Relaxed crystal structures

Hf7N8 (Fm-3m), relaxed in r2SCAN:
{"group": "Fm-3m", "cell": {"a": 9.002}, "sites": [["Hf", "4b", 0.5, 0.5, 0.5], ["Hf", "24d", 0, 0.25, 0.25], ["N", "8c", 0.25, 0.25, 0.25], ["N", "24e", 0.2587, 0, 0]]}
